Relaxed structures from a DFT study of an adlayer of NH2 on Si-terminated hexagonal MoSi2(10-11)

They can include metastable forms and reference structures, such as a clean host or a free molecule. Learned potentials proposed many of the starting structures, and made any amorphous part.

A slab (H26Mo18N13Si42), relaxed in rev-vdW-DF2 with the first 27 atoms held:
99
Lattice="10.3614 0 0 -1.1248 10.3002 0 0 0 22.5" pbc="T T F"
Si 4.466 0.665 6
Si 9.451 2.389 6.018
Si 7.545 4.098 6
Si 2.169 5.822 6.018
Si 0.262 7.532 6
Si 5.248 9.255 6.018
Si 1.502 1.751 6.596
Si 4.58 5.184 6.596
Si 7.659 8.617 6.596
Si 7.383 1.099 7.139
Mo 5.476 2.832 7.148
Si 0.1 4.532 7.139
Mo 8.555 6.265 7.148
Si 3.179 7.965 7.139
Mo 1.273 9.699 7.148
Mo 9.818 0.487 7.717
Mo 2.536 3.92 7.717
Mo 5.614 7.354 7.717
Si 3.408 1.566 8.296
Mo 8.417 3.292 8.287
Si 6.487 4.999 8.296
Mo 1.134 6.726 8.287
Si -0.796 8.433 8.296
Mo 4.213 10.159 8.287
Si 0.491 2.657 8.839
Si 3.57 6.09 8.839
Si 6.649 9.524 8.839
Si 1.414 0.364 9.325
Si 4.478 3.803 9.345
Si 7.563 7.23 9.319
Si 6.364 2.105 9.421
Si 9.458 5.548 9.414
Si 2.159 8.971 9.42
Si 8.729 1.46 10.091
Si 1.461 4.887 10.067
Si 4.52 8.317 10.085
Mo 2.372 2.542 10.469
Mo 5.445 5.985 10.457
Mo 8.535 9.418 10.466
Si 4.279 0.861 10.625
Si 7.348 4.315 10.589
Si 0.086 7.653 10.623
Mo 9.81 3.62 11.142
Mo 2.516 7.006 11.21
Mo 6.674 0.213 11.307
Si 6.502 8.228 11.519
Si 0.298 1.23 11.624
Si 3.365 4.688 11.622
Mo 8.331 6.538 11.611
Mo 1.103 9.954 11.595
Mo 5.284 3.147 11.667
Si 7.661 2.477 12.226
Si 3.387 9.24 12.278
Si 0.28 5.812 12.407
Si 8.927 8.683 12.761
Si 0.849 3.026 13.173
Si 2.619 1.463 13.324
H 5.817 7.129 13.286
H 4.976 1.262 13.389
Si 5.983 4.741 13.436
N 4.345 2.081 13.478
H 8.388 4.694 13.517
N 7.657 5.42 13.527
Si 3.393 6.787 13.477
N 0.209 8.985 13.456
Si 7.487 0.234 13.622
H 0.727 8.109 13.586
N 5.221 6.463 13.834
N 7.944 2.008 14.073
N 8.028 9.755 14.117
N 0.094 6.03 14.216
N 3.459 8.524 14.152
H 9.821 0.232 14.265
H 0.377 9.602 14.272
H 4.573 2.53 14.369
H 7.837 6 14.352
H -0.574 6.774 14.417
H 8.875 2.296 14.456
H 7.214 2.475 14.647
H 2.592 8.821 14.617
H 2.547 4.908 14.738
H 4.272 8.819 14.731
N 0.179 3.276 14.823
H 0.954 6.174 14.762
H 5.403 6.649 14.832
H -0.105 4.271 14.937
N 2.823 5.88 14.903
N 2.412 0.824 15.048
H 7.963 9.257 15.017
N 5.88 4.08 15.139
N 5.579 10.056 15.19
H 5.866 0.321 15.363
H 3.273 0.663 15.579
H 0.764 3.006 15.619
H 4.946 4.058 15.556
H 1.767 1.322 15.661
H 6.495 4.542 15.816
H 3.363 5.942 15.768
H 6.188 10.226 15.998

A slab (H26Mo18N13Si42), relaxed in rev-vdW-DF2 with the first 27 atoms held:
99
Lattice="10.3614 0 0 -1.1248 10.3002 0 0 0 22.5" pbc="T T F"
Si 4.466 0.665 6
Si 9.451 2.389 6.018
Si 7.545 4.098 6
Si 2.169 5.822 6.018
Si 0.262 7.532 6
Si 5.248 9.255 6.018
Si 1.502 1.751 6.596
Si 4.58 5.184 6.596
Si 7.659 8.617 6.596
Si 7.383 1.099 7.139
Mo 5.476 2.832 7.148
Si 0.1 4.532 7.139
Mo 8.555 6.265 7.148
Si 3.179 7.965 7.139
Mo 1.273 9.699 7.148
Mo 9.818 0.487 7.717
Mo 2.536 3.92 7.717
Mo 5.614 7.354 7.717
Si 3.408 1.566 8.296
Mo 8.417 3.292 8.287
Si 6.487 4.999 8.296
Mo 1.134 6.726 8.287
Si -0.796 8.433 8.296
Mo 4.213 10.159 8.287
Si 0.491 2.657 8.839
Si 3.57 6.09 8.839
Si 6.649 9.524 8.839
Si 1.417 0.36 9.322
Si 4.484 3.807 9.326
Si 6.367 2.1 9.412
Si 9.446 5.528 9.422
Si 7.57 7.211 9.37
Si 2.154 8.982 9.405
Si 8.732 1.42 10.069
Si 1.422 4.899 10.11
Si 4.522 8.318 10.072
Mo 2.394 2.566 10.454
Mo 5.445 5.993 10.457
Mo 8.535 9.377 10.527
Si 4.295 0.85 10.565
Si 7.333 4.316 10.588
Si 0.074 7.678 10.639
Mo 9.715 3.583 11.205
Mo 2.498 7.055 11.204
Mo 6.687 0.202 11.304
Si 0.376 1.352 11.511
Si 6.499 8.175 11.5
Si 3.39 4.743 11.591
Mo 1.115 10.004 11.629
Mo 5.264 3.151 11.659
Mo 8.378 6.471 11.748
Si 7.584 2.444 12.218
Si 3.415 9.275 12.25
Si 0.425 5.813 12.337
Si 2.788 1.844 12.758
Si 9.02 9.181 12.886
H 5.617 7.134 13.232
H 8.152 4.471 13.313
Si 0.297 3.766 13.447
Si 5.791 4.749 13.437
H 4.961 1.181 13.481
N 4.411 2.052 13.503
N 7.513 5.257 13.539
Si 3.257 6.879 13.504
Si 7.461 0.269 13.629
H 0.7 8.148 13.616
N 0.333 9.11 13.556
N 8.456 7.708 13.749
H 9.784 1.061 13.77
N 5.069 6.48 13.85
N 9.368 0.143 14.017
N 1.866 2.883 14.09
H 7.503 7.684 14.115
N 3.426 8.657 14.118
N 7.525 2.011 14.223
H 4.581 2.543 14.387
H 2.493 3.657 14.38
H 7.824 5.678 14.421
H 9.11 7.33 14.443
H 0.511 9.618 14.426
H 2.563 9.016 14.538
H 6.674 2.459 14.597
H 4.234 9.005 14.689
H 8.332 2.307 14.799
H 1.628 5.788 14.801
H 5.294 6.673 14.84
H 1.657 2.342 14.945
N 2.637 5.965 14.909
H 8.391 10.289 15.025
N 9.891 3.618 15.09
N 5.522 4.131 15.145
H 9.077 4.222 15.224
N 5.823 9.732 15.158
H 6.289 8.846 15.378
H 4.587 4.373 15.495
H 6.191 4.47 15.844
H 2.811 6.376 15.832
H 0.163 3.821 15.87
H 7.036 0.03 15.985

A slab (H26Mo18N13Si42), relaxed in rev-vdW-DF2 with the first 27 atoms held:
99
Lattice="10.3614 0 0 -1.1248 10.3002 0 0 0 22.5" pbc="T T F"
Si 4.466 0.665 6
Si 9.451 2.389 6.018
Si 7.545 4.098 6
Si 2.169 5.822 6.018
Si 0.262 7.532 6
Si 5.248 9.255 6.018
Si 1.502 1.751 6.596
Si 4.58 5.184 6.596
Si 7.659 8.617 6.596
Si 7.383 1.099 7.139
Mo 5.476 2.832 7.148
Si 0.1 4.532 7.139
Mo 8.555 6.265 7.148
Si 3.179 7.965 7.139
Mo 1.273 9.699 7.148
Mo 9.818 0.487 7.717
Mo 2.536 3.92 7.717
Mo 5.614 7.354 7.717
Si 3.408 1.566 8.296
Mo 8.417 3.292 8.287
Si 6.487 4.999 8.296
Mo 1.134 6.726 8.287
Si -0.796 8.433 8.296
Mo 4.213 10.159 8.287
Si 0.491 2.657 8.839
Si 3.57 6.09 8.839
Si 6.649 9.524 8.839
Si 1.412 0.367 9.346
Si 4.485 3.795 9.334
Si 7.567 7.237 9.323
Si 6.381 2.107 9.415
Si 9.454 5.557 9.421
Si 2.142 8.961 9.412
Si 8.758 1.472 10.122
Si 1.453 4.873 10.103
Si 4.517 8.306 10.072
Si 4.294 0.816 10.538
Mo 2.4 2.525 10.472
Mo 5.438 5.98 10.452
Mo 8.533 9.43 10.482
Si 7.338 4.32 10.593
Si 0.081 7.659 10.642
Mo 9.741 3.686 11.163
Mo 2.508 7.008 11.227
Mo 6.667 0.2 11.275
Si 6.498 8.229 11.514
Si 3.41 4.728 11.595
Mo 8.322 6.555 11.627
Mo 1.118 9.922 11.603
Si 0.319 1.231 11.713
Mo 5.292 3.155 11.664
Si 7.615 2.456 12.235
Si 3.404 9.242 12.248
Si 0.268 5.818 12.4
Si 2.913 1.694 12.735
Si 8.915 8.693 12.78
H 5.759 7.141 13.242
Si 0.187 2.931 13.341
H 5.131 1.177 13.445
Si 5.933 4.775 13.425
N 4.513 2 13.498
N 7.611 5.442 13.55
Si 3.35 6.837 13.507
N 0.198 9.02 13.524
Si 7.425 0.158 13.62
H 8.333 4.707 13.552
H 2.485 3.742 13.774
N 5.177 6.487 13.82
H 0.692 8.156 13.766
H 9.769 0.414 13.943
N 1.998 2.835 13.93
N 7.635 1.936 14.098
N 3.46 8.597 14.106
N 8.036 9.858 14.052
N 0.126 5.945 14.225
H 0.246 9.679 14.305
H 4.659 2.515 14.373
H 7.767 6.026 14.377
H -0.626 6.6 14.448
H 6.789 2.348 14.529
H 2.601 8.928 14.559
H 8.449 2.314 14.662
H 4.288 8.858 14.69
H 0.963 6.215 14.756
H 5.397 6.686 14.808
H 2.069 2.605 14.933
N 9.884 3.155 15.012
H 8.137 9.54 15.029
N 5.717 4.112 15.125
N 2.809 6.141 15.074
H -0.428 4.179 15.176
H 2.56 5.158 15.175
N 5.616 9.851 15.209
H 6.004 0.177 15.551
H 4.834 4.371 15.575
H 0.021 2.677 15.768
H 6.469 4.352 15.778
H 3.301 6.454 15.914
H 6.314 9.83 15.959

A slab (H28Mo18N14Si42), relaxed in rev-vdW-DF2 with the first 27 atoms held:
102
Lattice="10.3614 0 0 -1.1248 10.3002 0 0 0 22.5" pbc="T T F"
Si 4.466 0.665 6
Si 9.451 2.389 6.018
Si 7.545 4.098 6
Si 2.169 5.822 6.018
Si 0.262 7.532 6
Si 5.248 9.255 6.018
Si 1.502 1.751 6.596
Si 4.58 5.184 6.596
Si 7.659 8.617 6.596
Si 7.383 1.099 7.139
Mo 5.476 2.832 7.148
Si 0.1 4.532 7.139
Mo 8.555 6.265 7.148
Si 3.179 7.965 7.139
Mo 1.273 9.699 7.148
Mo 9.818 0.487 7.717
Mo 2.536 3.92 7.717
Mo 5.614 7.354 7.717
Si 3.408 1.566 8.296
Mo 8.417 3.292 8.287
Si 6.487 4.999 8.296
Mo 1.134 6.726 8.287
Si -0.796 8.433 8.296
Mo 4.213 10.159 8.287
Si 0.491 2.657 8.839
Si 3.57 6.09 8.839
Si 6.649 9.524 8.839
Si 1.397 0.36 9.368
Si 6.345 2.083 9.438
Si 4.485 3.782 9.368
Si 9.45 5.588 9.407
Si 7.526 7.223 9.367
Si 2.179 8.993 9.444
Si 8.77 1.42 9.985
Si 1.445 4.923 9.987
Si 4.527 8.383 10.155
Mo 2.352 2.561 10.455
Mo 5.385 5.996 10.535
Mo 8.534 9.402 10.457
Si 4.253 0.815 10.643
Si 7.295 4.29 10.619
Si 0.058 7.7 10.662
Mo 9.776 3.62 10.976
Mo 2.486 7.101 11.15
Mo 6.769 0.172 11.221
Si 3.338 4.666 11.567
Mo 8.387 6.459 11.639
Mo 5.284 3.054 11.655
Mo 1.027 9.996 11.697
Si 0.146 1.223 11.781
Si 6.473 8.064 11.809
Si 7.772 2.344 12.13
Si 1.324 3.634 12.472
Si 0.409 5.883 12.515
Si 4.273 6.667 12.799
Si 2.957 8.94 12.917
Si 8.666 0.044 12.981
H 5.167 0.704 13.086
N 4.407 10.049 13.07
Si 8.768 8.275 13.32
N 6.03 4.119 13.501
Si 7.632 4.99 13.546
N 0.082 8.96 13.462
Si 2.602 1.246 13.594
N 4.125 2.284 13.625
H 9.38 3.245 13.638
N 5.645 7.675 13.564
H 0.701 8.177 13.697
N 8.36 3.247 13.779
H 5.222 4.697 13.805
H 3.888 3.254 13.883
H 5.045 9.995 13.881
H 6.294 7.01 14.018
N 1.509 2.749 14.13
H 6.091 3.395 14.229
N 3.845 5.72 14.293
H 5.48 8.414 14.26
H 0.134 9.582 14.284
H 4.712 1.947 14.402
H 2.821 5.726 14.409
N 0.651 6.023 14.353
H 0.649 2.365 14.541
N 7.977 0.194 14.675
H 8.139 2.872 14.719
N 2.772 8.563 14.685
H 0.63 5.112 14.822
H -0.088 6.579 14.816
H 1.987 3.304 14.853
H 2.303 7.672 14.884
H 7.652 1.104 15.019
N 8.679 8.027 15.136
N 2.429 0.594 15.237
N 7.468 5.502 15.243
H 4.267 6.078 15.157
H 3.621 8.608 15.252
H 1.829 10.017 15.401
H 7.402 10.046 15.411
H 7.763 7.84 15.548
H 8.247 6.02 15.653
H 9.124 8.785 15.663
H 7.083 4.837 15.918
H 2.447 1.212 16.047

A slab (H28Mo18N14Si42), relaxed in rev-vdW-DF2 with the first 27 atoms held:
102
Lattice="10.3614 0 0 -1.1248 10.3002 0 0 0 22.5" pbc="T T F"
Si 4.466 0.665 6
Si 9.451 2.389 6.018
Si 7.545 4.098 6
Si 2.169 5.822 6.018
Si 0.262 7.532 6
Si 5.248 9.255 6.018
Si 1.502 1.751 6.596
Si 4.58 5.184 6.596
Si 7.659 8.617 6.596
Si 7.383 1.099 7.139
Mo 5.476 2.832 7.148
Si 0.1 4.532 7.139
Mo 8.555 6.265 7.148
Si 3.179 7.965 7.139
Mo 1.273 9.699 7.148
Mo 9.818 0.487 7.717
Mo 2.536 3.92 7.717
Mo 5.614 7.354 7.717
Si 3.408 1.566 8.296
Mo 8.417 3.292 8.287
Si 6.487 4.999 8.296
Mo 1.134 6.726 8.287
Si -0.796 8.433 8.296
Mo 4.213 10.159 8.287
Si 0.491 2.657 8.839
Si 3.57 6.09 8.839
Si 6.649 9.524 8.839
Si 4.48 3.803 9.336
Si 7.543 7.237 9.337
Si 1.375 0.35 9.361
Si 6.347 2.089 9.429
Si 9.438 5.535 9.401
Si 2.172 8.979 9.425
Si 1.47 4.87 9.952
Si 8.718 1.502 10.089
Si 4.552 8.392 10.165
Mo 2.351 2.517 10.503
Si 7.396 4.17 10.54
Mo 8.481 9.415 10.498
Si 4.23 0.774 10.602
Mo 5.398 5.967 10.591
Si 0.027 7.694 10.598
Mo 2.529 7.08 11.117
Mo 6.687 0.252 11.205
Mo 9.851 3.639 11.17
Mo 8.328 6.403 11.542
Mo 5.277 3.089 11.577
Si 3.25 4.648 11.631
Mo 1.01 9.893 11.625
Si 0.236 1.217 11.759
Si 6.543 8.161 11.791
Si 0.49 5.838 12.167
Si 8.679 0.15 12.715
Si 6.506 5.006 12.72
Si 1.43 3.526 12.808
Si 7.255 2.284 12.903
Si 4.26 6.734 12.857
Si 2.889 8.943 12.915
N 4.352 10.072 13.036
H 5.06 0.698 13.138
N 8.798 3.235 13.139
Si 2.658 1.363 13.227
H 8.615 4.226 13.374
N 4.188 2.36 13.515
N 5.671 7.782 13.504
N -0.092 8.893 13.534
Si 9.27 7.362 13.616
H 3.89 3.306 13.79
H -0.676 9.688 13.812
H 9.421 2.849 13.858
H 4.933 9.98 13.875
N 0.403 6.311 14.011
H 6.279 7.098 13.986
H 4.899 2.087 14.233
H 5.508 8.519 14.197
H 0.686 8.811 14.219
H 3.159 5.244 14.343
N 3.795 6.038 14.437
H 1.245 6.76 14.401
N 7.451 10.054 14.459
N 6.765 1.984 14.636
N 1.098 3.646 14.591
N 6.5 5.127 14.566
H 0.171 5.468 14.56
N 2.583 8.642 14.671
H 7.725 9.112 14.799
H 7.455 4.98 14.906
H 9.07 0.437 15.04
N 2.226 1.092 14.96
H 7.116 1.081 14.981
H 1.231 2.725 15.043
H 5.924 4.397 15.003
H 3.028 7.788 15.036
H 1.646 4.323 15.128
H 4.57 5.801 15.059
H 1.896 0.172 15.243
N 8.512 7.49 15.225
H 7.113 2.7 15.278
H 2.756 9.435 15.293
H 7.768 6.838 15.472
H 2.881 1.445 15.661
H 9.112 7.668 16.034

A slab (H28Mo18N14Si42), relaxed in rev-vdW-DF2 with the first 27 atoms held:
102
Lattice="10.3614 0 0 -1.1248 10.3002 0 0 0 22.5" pbc="T T F"
Si 4.466 0.665 6
Si 9.451 2.389 6.018
Si 7.545 4.098 6
Si 2.169 5.822 6.018
Si 0.262 7.532 6
Si 5.248 9.255 6.018
Si 1.502 1.751 6.596
Si 4.58 5.184 6.596
Si 7.659 8.617 6.596
Si 7.383 1.099 7.139
Mo 5.476 2.832 7.148
Si 0.1 4.532 7.139
Mo 8.555 6.265 7.148
Si 3.179 7.965 7.139
Mo 1.273 9.699 7.148
Mo 9.818 0.487 7.717
Mo 2.536 3.92 7.717
Mo 5.614 7.354 7.717
Si 3.408 1.566 8.296
Mo 8.417 3.292 8.287
Si 6.487 4.999 8.296
Mo 1.134 6.726 8.287
Si -0.796 8.433 8.296
Mo 4.213 10.159 8.287
Si 0.491 2.657 8.839
Si 3.57 6.09 8.839
Si 6.649 9.524 8.839
Si 4.486 3.787 9.332
Si 1.403 0.353 9.359
Si 6.32 2.054 9.444
Si 9.431 5.567 9.402
Si 7.535 7.255 9.351
Si 2.181 8.981 9.455
Si 1.421 4.918 9.976
Si 8.676 1.51 10.106
Si 4.532 8.398 10.197
Mo 2.329 2.549 10.438
Si 7.327 4.173 10.524
Mo 8.528 9.462 10.469
Si 4.247 0.796 10.648
Mo 5.386 5.974 10.586
Si 0.041 7.703 10.651
Mo 9.76 3.658 11.135
Mo 2.486 7.079 11.17
Mo 6.784 0.203 11.32
Si 3.327 4.646 11.526
Mo 8.304 6.434 11.541
Si 0.275 1.275 11.566
Mo 5.267 3.065 11.594
Mo 1.04 9.979 11.715
Si 6.462 8.105 11.866
Si 1.407 3.668 12.463
Si 0.318 5.883 12.491
Si 6.518 5.006 12.743
Si 7.203 2.26 12.909
Si 4.205 6.623 12.887
Si 7.708 10.272 12.865
H 5.03 0.686 13.049
Si 2.907 8.918 12.96
N 8.783 3.161 13.103
N 4.332 10.06 13.127
Si 8.711 8.123 13.298
H 8.634 4.103 13.492
N 0.033 8.863 13.482
Si 2.66 1.319 13.586
N 4.165 2.405 13.601
N 5.546 7.709 13.559
H 0.654 8.069 13.676
H 9.308 2.592 13.786
H 3.972 3.375 13.911
H 4.845 10.135 14.016
N 1.552 2.833 14.104
H 6.132 7.033 14.099
H 5.359 8.499 14.179
H 4.852 2.041 14.285
N 3.705 5.665 14.332
N 0.53 5.95 14.322
H 0.113 9.436 14.335
H 2.684 5.774 14.433
N 9.457 0.722 14.481
H 0.676 2.495 14.533
H 0.104 0.545 14.588
N 6.492 5.254 14.565
N 6.791 1.952 14.66
N 2.706 8.55 14.725
H 2.067 3.387 14.803
H 0.621 5.034 14.77
H -0.265 6.422 14.793
H 2.197 7.685 14.933
H 7.41 5.078 14.98
N 8.536 7.683 15.042
H 6.521 2.828 15.12
H 5.773 4.749 15.093
N 2.445 0.665 15.22
H 7.62 1.629 15.167
H 4.138 5.983 15.205
H 9.036 0.2 15.262
H 7.707 7.158 15.323
H 3.547 8.566 15.304
H 1.818 10.072 15.379
H 8.753 8.392 15.748
H 2.517 1.28 16.032

A slab (H28Mo18N14Si42), relaxed in rev-vdW-DF2 with the first 27 atoms held:
102
Lattice="10.3614 0 0 -1.1248 10.3002 0 0 0 22.5" pbc="T T F"
Si 4.466 0.665 6
Si 9.451 2.389 6.018
Si 7.545 4.098 6
Si 2.169 5.822 6.018
Si 0.262 7.532 6
Si 5.248 9.255 6.018
Si 1.502 1.751 6.596
Si 4.58 5.184 6.596
Si 7.659 8.617 6.596
Si 7.383 1.099 7.139
Mo 5.476 2.832 7.148
Si 0.1 4.532 7.139
Mo 8.555 6.265 7.148
Si 3.179 7.965 7.139
Mo 1.273 9.699 7.148
Mo 9.818 0.487 7.717
Mo 2.536 3.92 7.717
Mo 5.614 7.354 7.717
Si 3.408 1.566 8.296
Mo 8.417 3.292 8.287
Si 6.487 4.999 8.296
Mo 1.134 6.726 8.287
Si -0.796 8.433 8.296
Mo 4.213 10.159 8.287
Si 0.491 2.657 8.839
Si 3.57 6.09 8.839
Si 6.649 9.524 8.839
Si 1.415 0.372 9.343
Si 7.555 7.231 9.302
Si 6.313 2.071 9.437
Si 4.471 3.802 9.35
Si 9.45 5.544 9.411
Si 2.146 8.972 9.445
Si 1.451 4.911 10.017
Si 8.66 1.531 10.122
Si 4.465 8.379 10.194
Mo 2.35 2.56 10.447
Si 7.351 4.169 10.528
Mo 5.422 5.968 10.502
Mo 8.514 9.473 10.461
Si 4.255 0.814 10.682
Si 0.047 7.679 10.681
Mo 9.77 3.646 11.148
Mo 2.495 7.071 11.3
Mo 6.774 0.217 11.355
Si 0.312 1.287 11.502
Mo 8.273 6.438 11.541
Si 6.529 8.179 11.473
Mo 5.279 3.12 11.636
Si 3.374 4.722 11.652
Mo 1.034 9.978 11.707
Si 1.443 3.622 12.524
Si 0.238 5.818 12.53
Si 3.018 9.072 12.691
Si 6.613 4.929 12.794
Si 7.222 2.204 12.914
Si 7.704 10.199 12.872
N 8.803 3.098 13.111
N 4.519 9.888 13.234
Si 8.647 8.114 13.337
H 5.739 7.192 13.469
H 0.632 8.059 13.509
N -0.018 8.854 13.495
Si 2.76 1.264 13.563
N 4.186 2.423 13.56
H 9.424 2.506 13.669
H 8.669 3.952 13.669
Si 3.38 6.728 13.657
H 5.456 0.405 13.822
H 5.08 9.227 13.797
H 3.889 3.336 13.951
N 1.494 2.57 14.069
H 4.942 2.124 14.211
N 5.015 7.201 14.2
H 0.623 2.017 14.284
N 0.146 5.732 14.348
H 0.155 9.411 14.346
N 9.555 0.739 14.404
N 6.79 4.884 14.563
N 2.714 8.219 14.583
N 6.77 1.887 14.663
H 9.589 6.005 14.721
H 2.2 4.998 14.818
N 3.164 5.335 14.771
H 1.756 3.091 14.915
H 0.851 6.209 14.911
H 5.379 6.569 14.915
H 1.747 8.26 14.911
H 9.999 0.029 14.994
H 8.827 1.167 14.984
H 7.301 5.65 15.016
H 6.976 0.991 15.106
H 6.032 4.516 15.144
N 8.308 7.672 15.085
N 2.729 0.59 15.238
H 7.003 2.655 15.296
H 3.348 8.481 15.346
H 7.356 7.938 15.355
H 2.332 10.221 15.478
H 3.46 5.556 15.729
H 8.945 8.052 15.793
H 2.68 1.277 15.995

A slab (H36Mo18N18Si42), relaxed in rev-vdW-DF2 with the first 27 atoms held:
114
Lattice="10.3614 0 0 -1.1248 10.3002 0 0 0 22.5" pbc="T T F"
Si 4.466 0.665 6
Si 9.451 2.389 6.018
Si 7.545 4.098 6
Si 2.169 5.822 6.018
Si 0.262 7.532 6
Si 5.248 9.255 6.018
Si 1.502 1.751 6.596
Si 4.58 5.184 6.596
Si 7.659 8.617 6.596
Si 7.383 1.099 7.139
Mo 5.476 2.832 7.148
Si 0.1 4.532 7.139
Mo 8.555 6.265 7.148
Si 3.179 7.965 7.139
Mo 1.273 9.699 7.148
Mo 9.818 0.487 7.717
Mo 2.536 3.92 7.717
Mo 5.614 7.354 7.717
Si 3.408 1.566 8.296
Mo 8.417 3.292 8.287
Si 6.487 4.999 8.296
Mo 1.134 6.726 8.287
Si -0.796 8.433 8.296
Mo 4.213 10.159 8.287
Si 0.491 2.657 8.839
Si 3.57 6.09 8.839
Si 6.649 9.524 8.839
Si 1.396 0.389 9.284
Si 4.478 3.817 9.268
Si 7.559 7.239 9.315
Si 6.394 2.069 9.396
Si 9.445 5.524 9.426
Si 2.162 8.951 9.413
Si 1.438 4.939 10.135
Si 8.747 1.494 10.15
Si 4.51 8.38 10.154
Mo 2.401 2.543 10.445
Si 7.326 4.217 10.537
Mo 5.387 5.965 10.525
Mo 8.565 9.428 10.45
Si 4.254 0.768 10.567
Si 0.025 7.674 10.625
Mo 6.77 0.237 11.245
Mo 9.891 3.624 11.245
Mo 2.515 7.124 11.236
Mo 5.221 3.056 11.446
Mo 1.008 9.99 11.514
Mo 8.258 6.479 11.586
Si 3.268 4.604 11.706
Si 6.418 8.13 11.702
Si 0.228 1.209 11.798
H 8.239 4.133 12.797
Si -0.17 5.67 12.847
Si 7.083 2.201 12.857
N 8.575 3.183 12.95
Si 2.836 9.152 12.9
H 4.938 0.821 13.035
N 1.261 6.715 13.013
Si 4.204 6.747 13.04
N 4.298 10.218 12.973
Si 5.663 4.716 13.145
H 0.816 7.621 13.203
Si 1.106 3.255 13.252
Si 7.233 10.103 13.258
N 7.251 5.536 13.406
N 5.547 7.871 13.45
Si 2.397 1.24 13.544
N 2.565 4.316 13.457
Si 8.554 8.119 13.473
N 9.762 0.903 13.586
H 4.593 2.414 13.697
H 0.348 9.237 13.724
H 9.017 3.171 13.882
H 3.204 3.651 13.949
H 1.823 6.546 13.857
H 5.227 8.725 13.903
H 4.818 10.191 13.873
H 0.038 0.269 14.101
H 7.82 4.98 14.056
H 2.581 5.147 14.097
H 7.082 6.318 14.052
H 9.549 1.667 14.238
H 6.187 7.508 14.185
N 3.846 2.027 14.3
N -0.384 8.784 14.302
N -0.472 5.607 14.646
N 6.97 2.146 14.652
N 3.491 6.468 14.686
N 2.689 8.989 14.712
N 5.49 4.484 14.946
N 6.446 9.97 14.912
H 4.277 1.457 15.031
H 6.3 1.488 15.048
N 0.435 3.14 14.955
H 6.651 3.076 14.975
H 9.589 4.706 15.028
H 0.054 8.201 15.018
H 3.092 7.346 15.071
N 7.86 7.495 15.104
H 1.999 9.654 15.109
H 0.363 5.859 15.183
H 3.572 9.185 15.199
N 1.958 0.737 15.268
H 0.763 2.245 15.342
H 4.095 5.977 15.339
H 8.493 6.702 15.323
H 4.724 3.95 15.36
H 6.63 9.1 15.407
H 7.758 0.476 15.51
H 1.234 0.08 15.55
H 0.764 3.86 15.599
H 5.827 5.214 15.577
H 8.059 8.198 15.822
H 2.317 1.299 16.039

A slab (H36Mo18N18Si42), relaxed in rev-vdW-DF2 with the first 27 atoms held:
114
Lattice="10.3614 0 0 -1.1248 10.3002 0 0 0 22.5" pbc="T T F"
Si 4.466 0.665 6
Si 9.451 2.389 6.018
Si 7.545 4.098 6
Si 2.169 5.822 6.018
Si 0.262 7.532 6
Si 5.248 9.255 6.018
Si 1.502 1.751 6.596
Si 4.58 5.184 6.596
Si 7.659 8.617 6.596
Si 7.383 1.099 7.139
Mo 5.476 2.832 7.148
Si 0.1 4.532 7.139
Mo 8.555 6.265 7.148
Si 3.179 7.965 7.139
Mo 1.273 9.699 7.148
Mo 9.818 0.487 7.717
Mo 2.536 3.92 7.717
Mo 5.614 7.354 7.717
Si 3.408 1.566 8.296
Mo 8.417 3.292 8.287
Si 6.487 4.999 8.296
Mo 1.134 6.726 8.287
Si -0.796 8.433 8.296
Mo 4.213 10.159 8.287
Si 0.491 2.657 8.839
Si 3.57 6.09 8.839
Si 6.649 9.524 8.839
Si 1.395 0.39 9.272
Si 4.482 3.791 9.301
Si 7.555 7.239 9.33
Si 6.387 2.078 9.418
Si 9.44 5.523 9.424
Si 2.178 8.946 9.401
Si 8.748 1.494 10.14
Si 1.434 4.951 10.133
Si 4.531 8.369 10.148
Mo 8.573 9.422 10.447
Si 4.249 0.782 10.523
Mo 2.356 2.547 10.471
Mo 5.417 5.974 10.482
Si 7.31 4.229 10.561
Si 0.022 7.661 10.599
Mo 6.814 0.209 11.249
Mo 9.874 3.636 11.228
Mo 2.532 7.123 11.24
Mo 1.023 9.974 11.468
Mo 5.208 3.039 11.564
Mo 8.257 6.486 11.629
Si 3.311 4.668 11.664
Si 6.415 8.119 11.748
Si 0.198 1.154 11.786
H 5.107 0.757 12.724
Si 7.144 2.232 12.845
H 8.283 4.172 12.84
Si 2.858 9.104 12.847
Si -0.166 5.709 12.86
N 4.333 10.121 12.938
N 8.618 3.214 12.966
N 1.241 6.801 13.019
Si 1.174 3.274 13.072
Si 4.193 6.718 13.122
H 0.76 7.705 13.104
Si 2.596 1.33 13.205
Si 5.624 4.783 13.197
Si 7.247 10.104 13.285
N 2.509 4.436 13.446
N 4.213 2.163 13.481
N 7.238 5.541 13.495
N 5.526 7.861 13.526
Si 8.589 8.158 13.509
N 9.796 0.892 13.583
H 9.156 3.193 13.847
H 0.422 9.29 13.789
H 2.226 5.293 13.92
H 1.806 6.748 13.891
H 4.763 10.178 13.877
H 5.129 8.667 14.007
H 0.086 0.258 14.1
H 4.77 1.554 14.088
H 4.157 2.962 14.127
H 3.195 4.069 14.117
H 7.758 4.903 14.109
H 9.672 1.705 14.195
H 7.14 6.311 14.176
H 6.184 7.489 14.234
N -0.354 8.903 14.357
N 2.818 8.979 14.647
N 6.918 2.214 14.654
N -0.389 5.609 14.673
N 0.489 3.055 14.8
N 3.455 6.488 14.8
N 5.201 4.342 14.931
N 2.467 1.005 15.018
H 2.537 9.91 15.003
N 6.493 10 14.978
H 6.55 1.353 15.067
H 5.81 3.523 15.145
H 9.566 4.762 15.071
N 7.93 7.528 15.146
H 0.021 8.306 15.099
H 2.141 8.333 15.052
H 0.936 2.21 15.172
H 7.788 2.4 15.162
H 0.47 5.787 15.203
H 3.766 5.629 15.256
H 1.773 0.377 15.428
H 0.789 3.808 15.42
H 8.576 6.758 15.39
H 3.663 7.301 15.384
H 6.542 9.063 15.376
H 5.45 5.082 15.594
H 8.043 0.323 15.667
H 2.771 1.714 15.687
H 8.069 8.246 15.862
